Relaxed structures: Pm-3m RuAl(111) on Fm-3m BaF2(111)

1 cell of RuAl(111) on 1 of BaF2(111), with [1-10] along [10-1]; the film is strained by +3.3% and +3.3% in the plane and −1.7% along its normal. The learned potential PET-MAD placed the film on the substrate, for up to three pairs of terminations. DFT then relaxed up to 6 Å on each side of the interface, with the rest of the substrate held and the rest of the film rigid, and the same atoms of each slab alone.

The interface (7 Al, 6 Ba, 12 F and 7 Ru atoms), relaxed in r2SCAN+rVV10:
32
Lattice="4.3524 0 0 -2.1762 3.7693 0 0 0 46.08" pbc="T T F"
F 2.177 3.768 7.072
Ba 2.173 1.251 7.897
F -0.001 2.509 8.804
F 2.177 1.258 10.541
Ba -0.005 2.512 11.45
F 0 0 12.352
F 0 2.513 14.129
Ba 0 0 15.017
F 2.176 1.256 15.905
F 0 0 17.682
Ba 2.176 1.256 18.571
F 0 2.513 19.459
F 2.176 1.256 21.236
Ba -0.001 2.513 22.13
F 4.35 0 23.021
F -0.006 2.513 24.811
Ba 4.345 0 25.707
F 2.169 1.256 26.523
Al 2.174 1.251 28.39
Ru 2.168 3.768 29.173
Al -0.01 2.512 29.903
Ru 2.165 1.257 30.794
Al 4.342 0 31.66
Ru -0.005 2.51 32.46
Al 2.175 1.251 33.311
Ru 2.171 3.766 34.172
Al -0.005 2.509 35.05
Ru 2.172 1.254 35.837
Al 2.171 3.766 36.627
Ru -0.005 2.506 37.676
Al 2.172 1.249 38.369
Ru 2.176 3.761 38.987

The strained slab of Pm-3m RuAl(111) alone (7 Al and 7 Ru atoms), relaxed in r2SCAN+rVV10:
14
Lattice="4.3524 0 0 -2.1762 3.7693 0 0 0 24" pbc="T T F"
Al 2.165 1.257 6.72
Ru 4.338 0.001 7.378
Al -0.016 2.515 8.255
Ru 2.158 1.26 9.119
Al 4.337 0.002 9.915
Ru -0.01 2.511 10.78
Al 2.169 1.253 11.62
Ru 2.165 3.769 12.47
Al -0.011 2.512 13.348
Ru 2.166 1.257 14.136
Al 2.165 3.769 14.925
Ru -0.01 2.509 15.975
Al 2.166 1.252 16.668
Ru 2.17 3.764 17.285

The interface (7 Al, 6 Ba, 12 F and 7 Ru atoms), relaxed in r2SCAN+rVV10:
32
Lattice="4.3524 0 0 -2.1762 3.7693 0 0 0 46.08" pbc="T T F"
F 2.177 3.768 7.042
Ba 2.173 1.251 7.867
F -0.001 2.509 8.775
F 2.177 1.258 10.512
Ba -0.005 2.512 11.421
F 0 0 12.322
F 0 2.513 14.099
Ba 0 0 14.988
F 2.176 1.256 15.876
F 0 0 17.653
Ba 2.176 1.256 18.541
F 0 2.513 19.43
F 2.176 1.256 21.207
Ba -0.012 2.51 22.099
F 2.158 3.764 23.004
F -0.054 2.499 24.754
Ba 2.118 3.746 25.657
F 2.109 1.265 26.365
Ru 2.096 0.809 28.444
Al -0.113 2.259 29.084
Ru 2.069 3.692 29.804
Al 2.045 1.26 30.86
Ru -0.131 2.46 31.6
Al 2.038 3.711 32.429
Ru 2.034 1.163 33.3
Al -0.134 2.422 34.142
Ru 2.041 3.678 34.981
Al 2.04 1.165 35.838
Ru -0.136 2.421 36.64
Al 2.042 3.68 37.517
Ru 2.041 1.165 38.38
Al -0.134 2.421 39.059

The strained slab of Pm-3m RuAl(111) alone (7 Al and 7 Ru atoms), relaxed in r2SCAN+rVV10:
14
Lattice="4.3524 0 0 -2.1762 3.7693 0 0 0 24" pbc="T T F"
Ru 1.816 1.032 6.756
Al -0.357 2.287 7.305
Ru 1.828 3.539 7.956
Al 1.829 1.026 9.109
Ru -0.355 2.286 9.83
Al 1.814 3.547 10.63
Ru 1.812 1.035 11.533
Al -0.359 2.288 12.368
Ru 1.817 3.544 13.207
Al 1.816 1.032 14.064
Ru -0.361 2.288 14.865
Al 1.817 3.546 15.743
Ru 1.817 1.031 16.605
Al -0.359 2.288 17.285
